Relaxed structures from a DFT study of interstitial C at the coincidence interface of tetragonal MoSi2(110) with N-terminated wurtzite AlN(000-1)

They can include metastable forms and reference structures, such as a clean host or a free molecule. Learned potentials proposed many of the starting structures, and made any amorphous part.

A slab (Al36CMo27N36Si54, net moment 5.3 μB), relaxed in r2SCAN with the first 30 atoms held:
154
Lattice="9.0347 0 0 4.4959 7.8367 0 0 0 37.78" pbc="T T F"
N 1.298 1.207 13.974
N 8.833 3.816 14.021
N 7.306 6.453 14.024
N 4.281 1.218 14.091
N 7.326 1.229 14.098
N 2.79 3.796 14.084
N 5.795 3.817 14.109
N 4.314 6.432 14.093
N 10.301 6.428 14.138
Al 2.757 0.34 14.695
Al 8.858 0.356 14.735
Al 10.304 2.911 14.682
Al 5.811 0.359 14.801
Al 4.296 2.95 14.805
Al 7.338 2.995 14.759
Al 8.756 5.531 14.757
Al 5.85 5.563 14.759
Al 11.84 5.551 14.793
Si 12.154 7.495 17.202
Mo 0.936 0.997 17.265
Si 7.702 2.291 17.278
Si 9.954 3.616 17.256
Mo 7.682 4.904 17.3
Si 5.426 6.222 17.276
Si 9.951 6.218 17.268
Si 7.698 7.517 17.259
Mo 5.437 1.001 17.413
Si 3.211 2.314 17.371
Si 5.39 3.575 17.36
Mo 3.178 4.898 17.41
N 5.815 0.338 6.5
N 10.325 2.952 6.505
N 5.798 5.564 6.502
N 4.301 2.95 6.749
N 11.822 5.565 6.749
N 2.804 0.339 6.754
N 8.824 0.337 6.755
N 7.311 2.95 6.75
N 8.813 5.565 6.752
Al 4.383 1.169 7.102
Al 7.246 1.169 7.107
Al 1.295 1.293 7.095
Al 2.726 3.784 7.1
Al 8.888 3.782 7.097
Al 5.806 3.906 7.101
Al 4.364 6.392 7.106
Al 7.233 6.392 7.099
Al 10.318 6.52 7.108
N 1.294 1.206 9.038
N 4.314 1.214 9.042
N 7.317 1.212 9.047
N 2.803 3.83 9.041
N 5.807 3.821 9.04
N 8.812 3.826 9.039
N 4.29 6.433 9.046
N 7.308 6.433 9.039
N 10.322 6.437 9.047
Al 2.809 0.339 9.621
Al 8.82 0.335 9.634
Al 4.304 2.952 9.643
Al 7.31 2.951 9.641
Al 10.327 2.956 9.615
Al 5.799 5.561 9.637
Al 8.817 5.567 9.637
Al 5.815 0.338 9.658
Al 11.822 5.565 9.658
N 2.812 0.34 11.526
N 8.813 0.332 11.546
N 10.33 2.957 11.522
N 8.82 5.568 11.546
N 5.814 0.336 11.581
N 4.303 2.951 11.559
N 7.306 2.951 11.557
N 5.797 5.558 11.553
N 11.819 5.566 11.582
Al 1.296 1.209 12.087
Al 8.822 3.825 12.13
Al 7.309 6.438 12.132
Al 4.303 1.213 12.171
Al 7.32 1.215 12.183
Al 2.796 3.818 12.166
Al 5.803 3.821 12.177
Al 4.298 6.434 12.18
Al 10.311 6.432 12.21
Si 4.322 0.34 19.539
Si 8.851 0.348 19.48
Si 2.036 1.633 19.533
Si 6.562 1.638 19.539
Mo 8.826 2.95 19.542
Si 6.574 4.263 19.536
Si 11.087 4.261 19.537
Si 4.293 5.558 19.537
Si 8.803 5.553 19.502
Mo 6.556 6.869 19.542
Mo 4.305 2.948 19.614
Mo 11.077 6.871 19.566
Mo 0.923 0.99 21.809
Mo 5.442 0.99 21.827
Si 3.186 2.3 21.815
Si 7.709 2.302 21.796
Si 5.43 3.599 21.819
Si 9.94 3.598 21.797
Mo 3.175 4.911 21.823
Mo 7.694 4.911 21.815
Si 5.443 6.226 21.8
Si 9.957 6.222 21.795
Si 7.673 7.513 21.806
Si 12.19 7.515 21.793
Si 4.325 0.342 24.081
Si 8.842 0.341 24.059
Si 2.042 1.635 24.066
Si 6.552 1.633 24.072
Mo 8.825 2.947 24.066
Mo 4.305 2.955 24.077
Si 6.578 4.268 24.075
Si 11.091 4.264 24.057
Si 4.296 5.56 24.066
Si 8.804 5.559 24.073
Mo 6.556 6.875 24.078
Mo 11.075 6.862 24.071
Mo 0.928 0.973 26.334
Mo 5.456 0.988 26.327
Si 3.203 2.289 26.333
Si 7.694 2.295 26.303
Si 5.435 3.6 26.335
Si 9.934 3.606 26.297
Mo 3.183 4.909 26.326
Mo 7.678 4.927 26.339
Si 12.195 7.522 26.323
Si 5.447 6.221 26.362
Si 9.957 6.232 26.352
Si 7.688 7.515 26.392
Mo 8.833 2.991 28.453
Si 11.057 4.238 28.509
Si 8.801 0.462 28.6
Si 2.043 1.641 28.552
Mo 4.282 2.911 28.55
Si 4.296 5.475 28.556
Mo 6.538 6.866 28.638
Mo 11.131 6.865 28.561
Si 6.54 1.677 28.661
Si 6.607 4.162 28.664
Si 8.807 5.54 28.673
Si 4.348 0.323 28.765
C 8.289 6.773 30.239
Si 9.688 3.726 30.629
Si 3.186 2.237 30.68
Mo 2.89 4.745 30.75
Mo 4.274 6.836 30.662
Mo 0.928 1.284 30.766
Si 5.566 4.618 30.75
Si 10.121 6.576 30.821
Si 6.987 0.719 30.857
Si 6.721 7.024 31.238

A slab (Al36CMo27N36Si54, net moment 6.1 μB), relaxed in r2SCAN with the first 30 atoms held:
154
Lattice="9.0347 0 0 4.4959 7.8367 0 0 0 37.78" pbc="T T F"
N 1.298 1.207 13.974
N 8.833 3.816 14.021
N 7.306 6.453 14.024
N 4.281 1.218 14.091
N 7.326 1.229 14.098
N 2.79 3.796 14.084
N 5.795 3.817 14.109
N 4.314 6.432 14.093
N 10.301 6.428 14.138
Al 2.757 0.34 14.695
Al 8.858 0.356 14.735
Al 10.304 2.911 14.682
Al 5.811 0.359 14.801
Al 4.296 2.95 14.805
Al 7.338 2.995 14.759
Al 8.756 5.531 14.757
Al 5.85 5.563 14.759
Al 11.84 5.551 14.793
Si 12.154 7.495 17.202
Mo 0.936 0.997 17.265
Si 7.702 2.291 17.278
Si 9.954 3.616 17.256
Mo 7.682 4.904 17.3
Si 5.426 6.222 17.276
Si 9.951 6.218 17.268
Si 7.698 7.517 17.259
Mo 5.437 1.001 17.413
Si 3.211 2.314 17.371
Si 5.39 3.575 17.36
Mo 3.178 4.898 17.41
N 5.815 0.337 6.5
N 10.325 2.952 6.505
N 5.798 5.563 6.503
N 4.301 2.95 6.748
N 7.311 2.95 6.75
N 11.822 5.565 6.749
N 2.804 0.339 6.753
N 8.823 0.337 6.755
N 8.813 5.565 6.752
Al 4.383 1.169 7.102
Al 7.246 1.169 7.107
Al 1.295 1.292 7.095
Al 2.726 3.784 7.1
Al 8.888 3.782 7.097
Al 5.806 3.905 7.101
Al 4.363 6.392 7.105
Al 7.234 6.393 7.099
Al 10.318 6.519 7.108
N 1.294 1.206 9.038
N 4.314 1.214 9.042
N 7.317 1.212 9.046
N 2.803 3.83 9.041
N 5.807 3.821 9.04
N 8.812 3.826 9.039
N 4.29 6.432 9.046
N 7.308 6.433 9.039
N 10.322 6.437 9.047
Al 2.809 0.339 9.621
Al 8.819 0.335 9.634
Al 4.304 2.952 9.643
Al 7.31 2.951 9.641
Al 10.327 2.956 9.615
Al 5.799 5.561 9.637
Al 8.817 5.567 9.637
Al 5.815 0.338 9.658
Al 11.822 5.565 9.658
N 2.812 0.34 11.526
N 8.813 0.332 11.546
N 10.33 2.957 11.522
N 8.819 5.568 11.546
N 5.814 0.336 11.581
N 4.303 2.951 11.559
N 7.306 2.951 11.557
N 5.797 5.557 11.554
N 11.819 5.565 11.581
Al 1.296 1.209 12.087
Al 8.822 3.825 12.129
Al 7.309 6.438 12.132
Al 4.303 1.213 12.171
Al 7.32 1.215 12.182
Al 2.796 3.818 12.166
Al 5.803 3.821 12.177
Al 4.298 6.434 12.18
Al 10.311 6.432 12.21
Si 4.322 0.34 19.538
Si 8.851 0.348 19.479
Si 2.035 1.634 19.532
Si 6.561 1.638 19.538
Mo 8.826 2.95 19.543
Si 6.575 4.264 19.536
Si 11.087 4.262 19.537
Si 4.293 5.559 19.536
Si 8.803 5.554 19.501
Mo 6.556 6.869 19.544
Mo 4.305 2.948 19.614
Mo 11.077 6.871 19.569
Mo 0.922 0.991 21.811
Mo 5.44 0.99 21.83
Si 3.186 2.3 21.812
Si 7.709 2.302 21.793
Si 5.429 3.6 21.816
Si 9.94 3.599 21.797
Mo 3.176 4.911 21.827
Mo 7.695 4.911 21.817
Si 5.442 6.226 21.803
Si 9.957 6.223 21.796
Si 7.671 7.512 21.807
Si 12.19 7.514 21.793
Si 4.325 0.34 24.084
Si 8.841 0.34 24.059
Si 2.041 1.634 24.058
Si 6.555 1.634 24.059
Mo 8.824 2.95 24.071
Mo 4.309 2.952 24.08
Si 6.576 4.27 24.064
Si 11.094 4.266 24.056
Si 4.297 5.562 24.074
Si 8.803 5.56 24.079
Mo 6.555 6.872 24.084
Mo 11.074 6.867 24.075
Mo 0.923 0.974 26.328
Mo 5.443 0.981 26.342
Si 3.191 2.303 26.316
Si 7.686 2.295 26.302
Si 5.44 3.609 26.33
Si 9.939 3.592 26.296
Mo 3.185 4.92 26.332
Si 9.964 6.222 26.345
Si 12.196 7.524 26.333
Mo 7.685 4.932 26.351
Si 5.45 6.226 26.394
Si 7.669 7.512 26.389
Mo 4.259 2.937 28.497
Mo 8.826 2.967 28.458
Si 11.075 4.224 28.521
Si 8.807 0.423 28.576
Si 4.279 0.497 28.603
Si 2.011 1.651 28.555
Si 8.829 5.41 28.564
Si 4.316 5.474 28.587
Mo 11.116 6.852 28.565
Si 6.522 1.714 28.66
Mo 6.551 6.861 28.713
Si 6.589 4.171 28.77
C 9.057 6.87 29.691
Si 9.764 3.688 30.633
Mo 0.891 1.215 30.744
Si 3.186 2.218 30.663
Mo 4.129 6.835 30.664
Mo 2.956 4.681 30.779
Si 7.129 0.991 30.885
Si 5.695 4.789 30.914
Si 10.412 6.681 31.034
Si 6.542 6.949 31.369

A slab (Al36CMo27N36Si54, net moment 6.1 μB), relaxed in r2SCAN with the first 30 atoms held:
154
Lattice="9.0347 0 0 4.4959 7.8367 0 0 0 37.78" pbc="T T F"
N 1.298 1.207 13.974
N 8.833 3.816 14.021
N 7.306 6.453 14.024
N 4.281 1.218 14.091
N 7.326 1.229 14.098
N 2.79 3.796 14.084
N 5.795 3.817 14.109
N 4.314 6.432 14.093
N 10.301 6.428 14.138
Al 2.757 0.34 14.695
Al 8.858 0.356 14.735
Al 10.304 2.911 14.682
Al 5.811 0.359 14.801
Al 4.296 2.95 14.805
Al 7.338 2.995 14.759
Al 8.756 5.531 14.757
Al 5.85 5.563 14.759
Al 11.84 5.551 14.793
Si 12.154 7.495 17.202
Mo 0.936 0.997 17.265
Si 7.702 2.291 17.278
Si 9.954 3.616 17.256
Mo 7.682 4.904 17.3
Si 5.426 6.222 17.276
Si 9.951 6.218 17.268
Si 7.698 7.517 17.259
Mo 5.437 1.001 17.413
Si 3.211 2.314 17.371
Si 5.39 3.575 17.36
Mo 3.178 4.898 17.41
N 5.815 0.337 6.5
N 10.325 2.952 6.505
N 5.798 5.563 6.502
N 4.301 2.95 6.748
N 11.822 5.565 6.749
N 2.804 0.339 6.754
N 8.824 0.337 6.755
N 7.311 2.95 6.75
N 8.813 5.565 6.752
Al 4.383 1.169 7.102
Al 7.246 1.169 7.107
Al 1.295 1.293 7.096
Al 2.726 3.784 7.1
Al 8.888 3.782 7.097
Al 5.806 3.906 7.101
Al 4.364 6.392 7.106
Al 7.234 6.392 7.099
Al 10.318 6.519 7.108
N 1.294 1.206 9.038
N 4.314 1.214 9.042
N 7.317 1.212 9.047
N 2.803 3.83 9.041
N 5.807 3.82 9.04
N 8.812 3.826 9.039
N 4.29 6.432 9.046
N 7.308 6.433 9.039
N 10.322 6.437 9.048
Al 2.809 0.339 9.621
Al 8.819 0.335 9.634
Al 4.304 2.952 9.643
Al 7.31 2.951 9.641
Al 10.327 2.956 9.615
Al 5.799 5.561 9.637
Al 8.817 5.567 9.637
Al 5.815 0.338 9.658
Al 11.822 5.565 9.658
N 2.812 0.34 11.526
N 8.813 0.332 11.546
N 10.33 2.957 11.522
N 8.819 5.568 11.546
N 5.814 0.336 11.581
N 4.303 2.951 11.559
N 7.306 2.951 11.557
N 5.797 5.557 11.554
N 11.819 5.565 11.581
Al 1.296 1.209 12.087
Al 8.822 3.825 12.129
Al 7.309 6.438 12.132
Al 4.303 1.213 12.171
Al 7.32 1.215 12.183
Al 2.796 3.818 12.166
Al 5.803 3.821 12.177
Al 4.298 6.434 12.18
Al 10.311 6.432 12.21
Si 4.323 0.341 19.538
Si 8.851 0.349 19.478
Si 2.034 1.633 19.532
Si 6.561 1.638 19.538
Mo 8.826 2.95 19.544
Si 6.575 4.264 19.535
Si 11.087 4.262 19.536
Si 4.292 5.558 19.536
Si 8.802 5.554 19.501
Mo 6.556 6.869 19.545
Mo 4.304 2.948 19.614
Mo 11.077 6.871 19.569
Mo 0.921 0.991 21.812
Mo 5.441 0.991 21.831
Si 3.187 2.302 21.811
Si 7.71 2.303 21.794
Si 5.429 3.601 21.816
Si 9.94 3.599 21.797
Mo 3.175 4.913 21.828
Mo 7.695 4.911 21.819
Si 5.442 6.226 21.8
Si 9.958 6.224 21.795
Si 7.671 7.513 21.804
Si 12.188 7.515 21.793
Si 4.324 0.343 24.079
Si 8.839 0.34 24.059
Si 2.039 1.634 24.053
Si 6.556 1.636 24.061
Mo 8.83 2.947 24.078
Mo 4.307 2.958 24.081
Si 6.583 4.271 24.07
Si 11.092 4.268 24.057
Si 4.292 5.564 24.07
Si 8.808 5.561 24.072
Mo 6.553 6.874 24.086
Mo 11.072 6.866 24.085
Mo 0.923 0.971 26.337
Mo 5.438 0.992 26.337
Si 3.182 2.301 26.302
Si 7.697 2.302 26.315
Si 5.439 3.606 26.308
Si 9.948 3.61 26.311
Mo 7.682 4.929 26.341
Si 12.187 7.517 26.334
Mo 3.183 4.913 26.359
Si 5.451 6.221 26.37
Si 9.949 6.225 26.367
Si 7.666 7.512 26.382
Si 2.031 1.681 28.526
Mo 4.279 2.926 28.533
Mo 8.864 2.981 28.463
Si 4.37 0.271 28.61
Si 8.81 0.453 28.566
Si 6.529 1.75 28.606
Si 6.644 4.207 28.618
Si 11.024 4.32 28.58
Si 4.334 5.446 28.568
Mo 11.064 6.942 28.603
Si 8.795 5.566 28.687
Mo 6.549 6.849 28.691
Si 3.391 1.095 30.613
Mo 4.112 6.773 30.567
Mo 0.873 1.346 30.71
Mo 3.259 3.673 30.658
Si 7.29 1.178 30.832
Si 5.779 4.834 30.79
Si 10.804 5.644 30.847
Si 9.483 3.744 30.872
C 11.075 7.369 30.945
Si 6.565 6.989 31.387

A slab (Al36CMo27N36Si54, net moment 5.5 μB), relaxed in r2SCAN with the first 30 atoms held:
154
Lattice="9.0347 0 0 4.4959 7.8367 0 0 0 37.78" pbc="T T F"
N 1.298 1.207 13.974
N 8.833 3.816 14.021
N 7.306 6.453 14.024
N 4.281 1.218 14.091
N 7.326 1.229 14.098
N 2.79 3.796 14.084
N 5.795 3.817 14.109
N 4.314 6.432 14.093
N 10.301 6.428 14.138
Al 2.757 0.34 14.695
Al 8.858 0.356 14.735
Al 10.304 2.911 14.682
Al 5.811 0.359 14.801
Al 4.296 2.95 14.805
Al 7.338 2.995 14.759
Al 8.756 5.531 14.757
Al 5.85 5.563 14.759
Al 11.84 5.551 14.793
Si 12.154 7.495 17.202
Mo 0.936 0.997 17.265
Si 7.702 2.291 17.278
Si 9.954 3.616 17.256
Mo 7.682 4.904 17.3
Si 5.426 6.222 17.276
Si 9.951 6.218 17.268
Si 7.698 7.517 17.259
Mo 5.437 1.001 17.413
Si 3.211 2.314 17.371
Si 5.39 3.575 17.36
Mo 3.178 4.898 17.41
N 5.815 0.337 6.5
N 10.325 2.952 6.505
N 5.798 5.564 6.502
N 4.302 2.95 6.748
N 11.822 5.565 6.749
N 2.804 0.339 6.754
N 8.824 0.337 6.755
N 7.311 2.95 6.75
N 8.813 5.565 6.752
Al 4.383 1.169 7.102
Al 7.246 1.169 7.107
Al 1.295 1.293 7.095
Al 2.726 3.784 7.099
Al 8.888 3.782 7.097
Al 5.806 3.906 7.101
Al 4.364 6.392 7.106
Al 7.234 6.392 7.099
Al 10.318 6.52 7.108
N 1.294 1.206 9.038
N 4.314 1.214 9.042
N 7.317 1.212 9.047
N 2.803 3.83 9.041
N 5.807 3.821 9.04
N 8.812 3.826 9.038
N 4.29 6.433 9.046
N 7.308 6.433 9.039
N 10.322 6.437 9.048
Al 2.809 0.339 9.621
Al 8.82 0.335 9.634
Al 4.304 2.952 9.643
Al 7.31 2.951 9.641
Al 10.328 2.956 9.615
Al 5.799 5.561 9.637
Al 8.817 5.567 9.637
Al 5.815 0.338 9.658
Al 11.822 5.565 9.658
N 2.812 0.34 11.526
N 8.813 0.332 11.546
N 10.33 2.957 11.522
N 8.82 5.568 11.546
N 5.814 0.336 11.581
N 4.303 2.951 11.559
N 7.306 2.951 11.557
N 5.797 5.558 11.554
N 11.819 5.566 11.582
Al 1.296 1.209 12.087
Al 8.822 3.825 12.13
Al 7.309 6.438 12.132
Al 4.303 1.213 12.171
Al 7.321 1.215 12.183
Al 2.796 3.818 12.166
Al 5.803 3.821 12.177
Al 4.298 6.434 12.18
Al 10.311 6.432 12.21
Si 4.323 0.341 19.54
Si 8.85 0.349 19.481
Si 2.035 1.634 19.534
Si 6.562 1.639 19.54
Mo 8.826 2.95 19.541
Si 6.574 4.263 19.536
Si 11.087 4.262 19.538
Si 4.292 5.558 19.538
Si 8.803 5.554 19.503
Mo 6.556 6.87 19.54
Mo 4.305 2.948 19.612
Mo 11.077 6.871 19.566
Mo 0.922 0.989 21.806
Mo 5.443 0.992 21.825
Si 3.186 2.301 21.813
Si 7.71 2.303 21.799
Si 5.433 3.603 21.819
Si 9.94 3.599 21.801
Mo 3.174 4.912 21.823
Mo 7.694 4.913 21.812
Si 5.441 6.225 21.799
Si 9.958 6.223 21.799
Si 7.673 7.514 21.805
Si 12.188 7.515 21.797
Si 4.327 0.342 24.081
Si 8.837 0.34 24.064
Si 2.039 1.636 24.057
Si 6.557 1.634 24.071
Mo 8.826 2.944 24.065
Mo 4.31 2.956 24.069
Si 6.585 4.269 24.085
Si 11.089 4.266 24.068
Si 4.292 5.562 24.066
Si 8.808 5.56 24.071
Mo 6.554 6.878 24.071
Mo 11.071 6.865 24.078
Mo 0.907 0.999 26.319
Mo 5.445 0.975 26.338
Si 3.191 2.31 26.294
Si 7.697 2.299 26.335
Si 5.453 3.599 26.319
Si 9.923 3.609 26.318
Mo 3.173 4.919 26.333
Mo 7.686 4.906 26.309
Si 5.448 6.221 26.354
Si 9.949 6.218 26.386
Si 7.678 7.501 26.357
Si 12.185 7.518 26.356
Si 2.115 1.636 28.48
Mo 4.327 2.948 28.478
Si 10.985 4.285 28.512
Si 4.343 0.325 28.628
Si 8.809 0.397 28.604
Mo 8.844 2.921 28.563
Si 6.637 4.213 28.632
Si 4.291 5.447 28.595
Mo 11.098 6.849 28.636
Mo 6.524 6.873 28.567
Si 6.537 1.671 28.666
Si 8.751 5.649 29.034
Mo 0.981 1.547 30.631
Si 3.469 1.868 30.632
Mo 2.993 4.423 30.698
Mo 4.446 6.849 30.663
Si 7.109 0.704 30.825
Si 5.406 4.216 30.795
Si 9.494 3.963 30.933
Si 6.899 6.166 30.958
C 8.709 5.657 31.077
Si 10.485 6.371 31.079

A slab (Al36Mo27N36Si54, net moment 6.1 μB), relaxed in r2SCAN with the first 30 atoms held:
153
Lattice="9.0347 0 0 4.4959 7.8367 0 0 0 37.78" pbc="T T F"
N 1.298 1.207 13.974
N 8.833 3.816 14.021
N 7.306 6.453 14.024
N 4.281 1.218 14.091
N 7.326 1.229 14.098
N 2.79 3.796 14.084
N 5.795 3.817 14.109
N 4.314 6.432 14.093
N 10.301 6.428 14.138
Al 2.757 0.34 14.695
Al 8.858 0.356 14.735
Al 10.304 2.911 14.682
Al 5.811 0.359 14.801
Al 4.296 2.95 14.805
Al 7.338 2.995 14.759
Al 8.756 5.531 14.757
Al 5.85 5.563 14.759
Al 11.84 5.551 14.793
Si 12.154 7.495 17.202
Mo 0.936 0.997 17.265
Si 7.702 2.291 17.278
Si 9.954 3.616 17.256
Mo 7.682 4.904 17.3
Si 5.426 6.222 17.276
Si 9.951 6.218 17.268
Si 7.698 7.517 17.259
Mo 5.437 1.001 17.413
Si 3.211 2.314 17.371
Si 5.39 3.575 17.36
Mo 3.178 4.898 17.41
N 5.815 0.337 6.5
N 10.325 2.952 6.505
N 5.798 5.564 6.503
N 4.301 2.95 6.748
N 11.822 5.565 6.749
N 2.804 0.339 6.754
N 8.824 0.337 6.755
N 7.311 2.95 6.75
N 8.813 5.565 6.752
Al 4.383 1.169 7.102
Al 7.246 1.169 7.107
Al 1.295 1.293 7.095
Al 2.726 3.784 7.099
Al 8.888 3.782 7.097
Al 5.806 3.906 7.101
Al 4.364 6.392 7.106
Al 7.234 6.392 7.099
Al 10.318 6.52 7.108
N 1.294 1.206 9.038
N 4.314 1.214 9.042
N 7.317 1.212 9.047
N 2.803 3.83 9.041
N 5.807 3.82 9.04
N 8.812 3.826 9.039
N 4.29 6.433 9.046
N 7.308 6.433 9.039
N 10.322 6.437 9.048
Al 2.809 0.339 9.621
Al 8.819 0.335 9.634
Al 4.303 2.952 9.643
Al 7.31 2.951 9.641
Al 10.327 2.956 9.615
Al 5.799 5.561 9.637
Al 8.817 5.567 9.637
Al 5.815 0.338 9.658
Al 11.822 5.565 9.658
N 2.812 0.34 11.526
N 8.813 0.332 11.546
N 10.33 2.957 11.522
N 8.819 5.568 11.546
N 5.814 0.336 11.581
N 4.303 2.951 11.559
N 7.306 2.951 11.557
N 5.797 5.557 11.554
N 11.819 5.565 11.582
Al 1.296 1.209 12.087
Al 8.822 3.825 12.13
Al 7.309 6.438 12.132
Al 4.303 1.213 12.171
Al 7.32 1.215 12.183
Al 2.796 3.818 12.166
Al 5.803 3.821 12.177
Al 4.298 6.434 12.18
Al 10.311 6.432 12.21
Si 4.323 0.341 19.538
Si 8.851 0.349 19.479
Si 2.034 1.633 19.533
Si 6.562 1.638 19.538
Mo 8.826 2.95 19.544
Si 6.575 4.263 19.535
Si 11.087 4.262 19.536
Si 4.292 5.558 19.536
Si 8.803 5.554 19.501
Mo 6.556 6.869 19.544
Mo 4.304 2.948 19.614
Mo 11.078 6.871 19.569
Mo 0.922 0.988 21.813
Mo 5.442 0.992 21.831
Si 3.186 2.301 21.812
Si 7.71 2.302 21.796
Si 5.43 3.6 21.816
Si 9.94 3.599 21.797
Mo 3.174 4.91 21.827
Mo 7.694 4.912 21.818
Si 5.441 6.225 21.796
Si 9.96 6.224 21.797
Si 7.673 7.513 21.8
Si 12.188 7.515 21.796
Si 4.325 0.341 24.075
Si 8.841 0.341 24.066
Si 2.041 1.636 24.056
Si 6.553 1.632 24.073
Mo 8.826 2.946 24.073
Mo 4.304 2.956 24.083
Si 6.578 4.266 24.066
Si 11.091 4.268 24.061
Si 4.292 5.563 24.061
Si 8.809 5.559 24.072
Mo 6.557 6.873 24.081
Mo 11.075 6.866 24.085
Mo 0.915 0.993 26.348
Mo 5.444 0.986 26.336
Si 3.193 2.305 26.329
Si 7.693 2.294 26.303
Si 5.432 3.603 26.325
Si 9.949 3.604 26.301
Mo 3.175 4.927 26.341
Mo 7.696 4.909 26.335
Si 5.437 6.219 26.322
Si 9.957 6.23 26.385
Si 7.682 7.518 26.359
Si 12.175 7.523 26.362
Mo 4.29 2.938 28.525
Mo 8.86 2.952 28.523
Si 11.071 4.245 28.529
Mo 6.548 6.83 28.538
Si 8.801 0.445 28.564
Si 2.119 1.573 28.573
Si 6.493 1.687 28.607
Si 6.63 4.169 28.597
Si 4.294 5.502 28.585
Si 8.753 5.645 28.648
Si 4.315 0.333 28.733
Mo 11.071 6.902 28.666
Si 9.595 4.625 30.619
Si 5.633 4.697 30.649
Mo 4.524 7.009 30.613
Mo 9.844 2.122 30.668
Mo 3.093 4.568 30.728
Si 2.328 0.026 30.842
Si 7.412 1.066 30.772
Si 3.43 2.115 30.827
Si 11.048 6.759 31.286

A slab (Al36CMo27N36Si54, net moment 6.1 μB), relaxed in r2SCAN with the first 30 atoms held:
154
Lattice="9.0347 0 0 4.4959 7.8367 0 0 0 37.78" pbc="T T F"
N 1.298 1.207 13.974
N 8.833 3.816 14.021
N 7.306 6.453 14.024
N 4.281 1.218 14.091
N 7.326 1.229 14.098
N 2.79 3.796 14.084
N 5.795 3.817 14.109
N 4.314 6.432 14.093
N 10.301 6.428 14.138
Al 2.757 0.34 14.695
Al 8.858 0.356 14.735
Al 10.304 2.911 14.682
Al 5.811 0.359 14.801
Al 4.296 2.95 14.805
Al 7.338 2.995 14.759
Al 8.756 5.531 14.757
Al 5.85 5.563 14.759
Al 11.84 5.551 14.793
Si 12.154 7.495 17.202
Mo 0.936 0.997 17.265
Si 7.702 2.291 17.278
Si 9.954 3.616 17.256
Mo 7.682 4.904 17.3
Si 5.426 6.222 17.276
Si 9.951 6.218 17.268
Si 7.698 7.517 17.259
Mo 5.437 1.001 17.413
Si 3.211 2.314 17.371
Si 5.39 3.575 17.36
Mo 3.178 4.898 17.41
N 5.815 0.337 6.499
N 10.325 2.952 6.505
N 5.798 5.563 6.502
N 4.301 2.95 6.749
N 7.311 2.95 6.749
N 11.822 5.565 6.748
N 2.804 0.339 6.753
N 8.823 0.337 6.755
N 8.813 5.565 6.752
Al 4.383 1.169 7.102
Al 7.245 1.169 7.107
Al 1.296 1.293 7.095
Al 2.726 3.784 7.099
Al 8.888 3.782 7.097
Al 5.806 3.906 7.101
Al 4.364 6.392 7.105
Al 7.233 6.393 7.099
Al 10.319 6.52 7.108
N 1.294 1.206 9.038
N 4.314 1.214 9.041
N 7.317 1.212 9.046
N 2.803 3.83 9.04
N 5.807 3.82 9.04
N 8.812 3.826 9.038
N 4.29 6.432 9.046
N 7.308 6.433 9.039
N 10.322 6.437 9.047
Al 2.809 0.339 9.621
Al 8.819 0.335 9.634
Al 4.303 2.952 9.643
Al 7.31 2.951 9.641
Al 10.327 2.956 9.615
Al 5.799 5.561 9.637
Al 8.817 5.567 9.637
Al 5.815 0.338 9.658
Al 11.822 5.565 9.658
N 2.812 0.34 11.526
N 8.813 0.332 11.546
N 10.33 2.957 11.522
N 8.819 5.568 11.546
N 5.814 0.336 11.581
N 4.303 2.951 11.559
N 7.306 2.951 11.557
N 5.797 5.557 11.554
N 11.819 5.565 11.581
Al 1.296 1.209 12.087
Al 8.822 3.825 12.129
Al 7.309 6.438 12.132
Al 4.303 1.213 12.171
Al 7.32 1.215 12.182
Al 2.796 3.818 12.166
Al 5.803 3.821 12.177
Al 4.298 6.434 12.18
Al 10.311 6.432 12.21
Si 4.323 0.34 19.537
Si 8.852 0.348 19.479
Si 2.036 1.633 19.532
Si 6.562 1.637 19.537
Mo 8.827 2.949 19.544
Si 6.575 4.262 19.535
Si 11.089 4.261 19.536
Si 4.292 5.557 19.537
Si 8.803 5.552 19.5
Mo 6.556 6.868 19.544
Mo 4.305 2.947 19.615
Mo 11.078 6.871 19.568
Mo 0.925 0.989 21.812
Mo 5.444 0.988 21.829
Si 3.188 2.3 21.815
Si 7.712 2.302 21.793
Si 5.43 3.598 21.818
Si 9.943 3.597 21.797
Mo 3.176 4.911 21.83
Mo 7.694 4.909 21.815
Si 5.443 6.224 21.802
Si 9.959 6.22 21.791
Si 7.67 7.51 21.802
Si 12.192 7.514 21.79
Si 4.319 0.338 24.059
Si 8.849 0.339 24.059
Si 2.046 1.632 24.069
Si 6.558 1.633 24.058
Mo 8.832 2.946 24.07
Mo 4.308 2.953 24.084
Si 6.578 4.268 24.079
Si 11.099 4.262 24.065
Si 4.297 5.556 24.073
Si 8.805 5.556 24.061
Mo 6.556 6.869 24.087
Mo 11.075 6.861 24.08
Mo 0.932 0.987 26.343
Mo 5.441 0.99 26.315
Si 3.205 2.295 26.34
Si 7.706 2.303 26.29
Si 5.445 3.598 26.34
Si 9.944 3.597 26.307
Mo 7.682 4.908 26.334
Si 9.934 6.206 26.323
Si 12.216 7.497 26.302
Mo 3.197 4.896 26.374
Si 5.446 6.226 26.396
Si 7.668 7.519 26.387
Si 6.612 1.452 28.441
Mo 8.81 2.948 28.51
Si 11.017 4.281 28.535
Mo 11.043 6.855 28.47
Si 8.817 0.397 28.605
Si 2.025 1.718 28.567
Mo 4.325 2.951 28.591
Si 6.55 4.414 28.595
Si 4.388 0.238 28.677
Si 4.297 5.457 28.715
Si 8.801 5.57 28.715
Mo 6.564 6.883 28.661
C 6.661 2.872 29.622
Si 3.496 1.233 30.616
Mo 3.146 3.786 30.737
Mo 12.937 6.826 30.711
Mo 0.995 1.267 30.792
Si 9.637 3.817 30.803
Si 10.691 5.94 30.799
Si 7.763 2.153 30.92
Si 6.432 6.768 31.235
Si 5.063 4.95 31.78
